Relaxed crystal structures

Co2Mn3O8 (P63mc), relaxed in r2SCAN+U:
{"group": "P6_3mc", "cell": {"a": 5.742, "c": 9.261}, "sites": [["Mn", "6c", 0.1635, 0.8365, 0.25], ["Co", "2b", "1/3", "2/3", 0.5376], ["Co", "2b", "1/3", "2/3", 0.9302], ["O", "2a", 0, 0, 0.3559], ["O", "2b", "1/3", "2/3", 0.1431], ["O", "6c", 0.4821, 0.5179, 0.3679], ["O", "6c", 0.1583, 0.8417, 0.6472]]}

Co3Mn7O16 (Pm), relaxed in r2SCAN+U:
{"group": "Pm", "cell": {"a": 4.928, "b": 5.764, "c": 9.391, "beta": 90.31}, "sites": [["Mn", "1a", 0.3235, 0, 0.502], ["Mn", "1b", 0.6824, 0.5, 0.996], ["Mn", "2c", 0.1733, 0.2413, -0.0019], ["Mn", "2c", 0.8335, 0.2605, 0.5038], ["Mn", "1a", 0.6849, 0, 0.2192], ["Co", "1b", 0.3291, 0.5, 0.7123], ["Co", "1a", 0.6752, 0, 0.8167], ["Co", "1b", 0.3265, 0.5, 0.3155], ["O", "1a", 0.3203, 0, 0.1058], ["O", "1b", 0.6922, 0.5, 0.6109], ["O", "1a", 0.6617, 0, 0.6078], ["O", "1b", 0.3483, 0.5, 0.1052], ["O", "2c", 0.8512, 0.2628, 0.1011], ["O", "2c", 0.1553, 0.2372, 0.6058], ["O", "1a", 0.0456, 0, 0.8861], ["O", "1b", 0.9589, 0.5, 0.3898], ["O", "1a", 0.9913, 0, 0.3947], ["O", "1b", 0.012, 0.5, 0.8921], ["O", "2c", 0.4877, 0.2784, 0.8795], ["O", "2c", 0.5143, 0.2236, 0.385]]}

Co2Mn3O8 (C2/m), relaxed in r2SCAN+U:
{"group": "C2/m", "cell": {"a": 10.475, "b": 5.818, "c": 4.874, "beta": 113.46}, "sites": [["Mn", "2b", 0, 0.5, 0], ["Mn", "4h", 0, 0.2397, 0.5], ["Co", "4i", 0.2359, 0, 0.4178], ["O", "4i", 0.115, 0, 0.7032], ["O", "4i", 0.6046, 0, 0.7534], ["O", "8j", 0.1117, 0.2757, 0.2789]]}

Co4Mn11O24 (Cm), relaxed in r2SCAN+U:
{"group": "Cm", "cell": {"a": 29.612, "b": 5.763, "c": 4.925, "beta": 106.62}, "sites": [["Mn", "2a", 0.4993, 0, 0.681], ["Mn", "4b", -0.004, 0.242, 0.1629], ["Mn", "2a", 0.0698, 0, 0.7918], ["Mn", "2a", 0.1636, 0, 0.5813], ["Mn", "4b", 0.1643, 0.2598, 1.091], ["Mn", "2a", 0.7368, 0, 0.7054], ["Mn", "2a", 0.83, 0, 1.2352], ["Mn", "4b", 0.3332, 0.2433, 0.7415], ["Co", "2a", 0.6017, 0, 0.4776], ["Co", "2a", 0.2687, 0, 1.135], ["Co", "2a", 0.4017, 0, 0.3494], ["Co", "2a", 0.931, 0, 0.5582], ["O", "2a", 0.0318, 0, 0.3709], ["O", "2a", 0.5326, 0, 0.3959], ["O", "4b", 0.0328, 0.2626, 0.9088], ["O", "2a", 0.6272, 0, 0.1556], ["O", "2a", 0.1283, 0, 0.1886], ["O", "4b", 0.1249, 0.2243, 0.7075], ["O", "2a", 0.7004, 0, 1.009], ["O", "2a", 0.1997, 0, 0.9819], ["O", "4b", 0.1986, 0.2359, 0.4719], ["O", "2a", 0.2972, 0, 0.5394], ["O", "2a", 0.7964, 0, 0.5163], ["O", "4b", 0.2924, 0.2746, 0.9842], ["O", "2a", 0.3672, 0, 0.9478], ["O", "2a", 0.8652, 0, 0.9729], ["O", "4b", 0.3691, 0.275, 0.4801], ["O", "2a", 0.9596, 0, -0.0309], ["O", "2a", 0.4631, 0, 0.9342], ["O", "4b", 0.4586, 0.2243, 0.4241]]}

Co3Mn7O16 (Pm), relaxed in r2SCAN+U:
{"group": "Pm", "cell": {"a": 9.84, "b": 5.727, "c": 4.877, "beta": 103.68}, "sites": [["Mn", "1a", 0, 0, 0.5], ["Mn", "1b", 0.5033, 0.5, 0.5911], ["Mn", "2c", 0.0073, 0.2581, 0.0026], ["Mn", "2c", 0.4946, 0.2437, 0.0894], ["Mn", "1a", 0.722, 0, 0.709], ["Co", "1a", 0.2938, 0, 0.4859], ["Co", "1b", 0.2084, 0.5, 0.6049], ["Co", "1b", 0.7827, 0.5, 0.3966], ["O", "1a", 0.6002, 0, 0.9942], ["O", "1a", 0.3912, 0, 0.1844], ["O", "1b", 0.1119, 0.5, 0.9102], ["O", "1b", 0.9002, 0.5, 0.0997], ["O", "1a", 0.1053, 0, 0.8722], ["O", "1a", 0.9004, 0, 0.1116], ["O", "1b", 0.6017, 0.5, 0.9785], ["O", "1b", 0.3968, 0.5, 0.2206], ["O", "2c", 0.6134, 0.2736, 0.4609], ["O", "2c", 0.384, 0.2749, 0.7134], ["O", "2c", 0.1177, 0.2252, 0.3771], ["O", "2c", 0.8907, 0.2288, 0.6273]]}

Co4Mn11O24 (Pmn21), relaxed in r2SCAN+U:
{"group": "Pmn2_1", "cell": {"a": 5.77, "b": 14.802, "c": 9.41}, "sites": [["Mn", "2a", 0, 0.1059, 0.504], ["Mn", "2a", 0, 0.4395, 0.5], ["Mn", "2a", 0, 0.7743, 0.4976], ["Mn", "4b", 0.2409, 0.0561, 0.002], ["Mn", "4b", 0.2405, 0.39, 0.0015], ["Mn", "4b", 0.2397, 0.7248, 0.0041], ["Mn", "2a", 0, 0.2266, 0.2207], ["Mn", "2a", 0, 0.5604, 0.2203], ["Co", "2a", 0, 0.8925, 0.2144], ["Co", "2a", 0, 0.2235, 0.819], ["Co", "2a", 0, 0.5598, 0.8173], ["Co", "2a", 0, 0.8922, 0.8167], ["O", "2a", 0, 0.1062, 0.1074], ["O", "2a", 0, 0.4385, 0.109], ["O", "2a", 0, 0.7709, 0.1127], ["O", "2a", 0, 0.2181, 0.6091], ["O", "2a", 0, 0.5527, 0.6075], ["O", "2a", 0, 0.8857, 0.6076], ["O", "4b", 0.2629, 0.2821, 0.1024], ["O", "4b", 0.2621, 0.6165, 0.1039], ["O", "4b", 0.2627, 0.95, 0.1074], ["O", "2a", 0, 0.0138, 0.8905], ["O", "2a", 0, 0.3474, 0.8889], ["O", "2a", 0, 0.683, 0.8899], ["O", "2a", 0, 0.3279, 0.3952], ["O", "2a", 0, 0.6628, 0.3926], ["O", "2a", 0, 0.9977, 0.3967], ["O", "4b", 0.2783, 0.1605, 0.8817], ["O", "4b", 0.2759, 0.4962, 0.8829], ["O", "4b", 0.2769, 0.8307, 0.8865]]}

Co4Mn11O24 (Cm), relaxed in r2SCAN+U:
{"group": "Cm", "cell": {"a": 29.134, "b": 5.749, "c": 4.906, "beta": 102.57}, "sites": [["Mn", "2a", 0.4993, 0, 0.676], ["Mn", "4b", -0.0004, 0.2392, 0.1673], ["Mn", "2a", 0.1627, 0, 0.5338], ["Mn", "4b", 0.1634, 0.2595, 0.0441], ["Mn", "2a", 0.8271, 0, 0.0989], ["Mn", "4b", 0.3276, 0.2422, 0.5977], ["Mn", "2a", 0.4051, 0, 0.1959], ["Mn", "2a", 0.9249, 0, 0.5743], ["Co", "2a", 0.0676, 0, 0.7613], ["Co", "2a", 0.6027, 0, 0.4613], ["Co", "2a", 0.7321, 0, 0.6272], ["Co", "2a", 0.2665, 0, 0.0201], ["O", "2a", 0.0355, 0, 0.3535], ["O", "2a", 0.5342, 0, 0.3861], ["O", "4b", 0.0342, 0.2645, 0.8925], ["O", "2a", 0.6263, 0, 0.1225], ["O", "2a", 0.1284, 0, 0.1589], ["O", "4b", 0.1246, 0.2217, 0.6766], ["O", "2a", 0.6991, 0, 0.9477], ["O", "2a", 0.1981, 0, 0.9142], ["O", "4b", 0.1977, 0.2363, 0.41], ["O", "2a", 0.2917, 0, 0.4161], ["O", "2a", 0.7926, 0, 0.3878], ["O", "4b", 0.2887, 0.2776, 0.8617], ["O", "2a", 0.3631, 0, 0.7908], ["O", "2a", 0.8625, 0, 0.8084], ["O", "4b", 0.3646, 0.2721, 0.3259], ["O", "2a", 0.9618, 0, 0.9879], ["O", "2a", 0.4638, 0, 0.9616], ["O", "4b", 0.461, 0.2249, 0.4377]]}
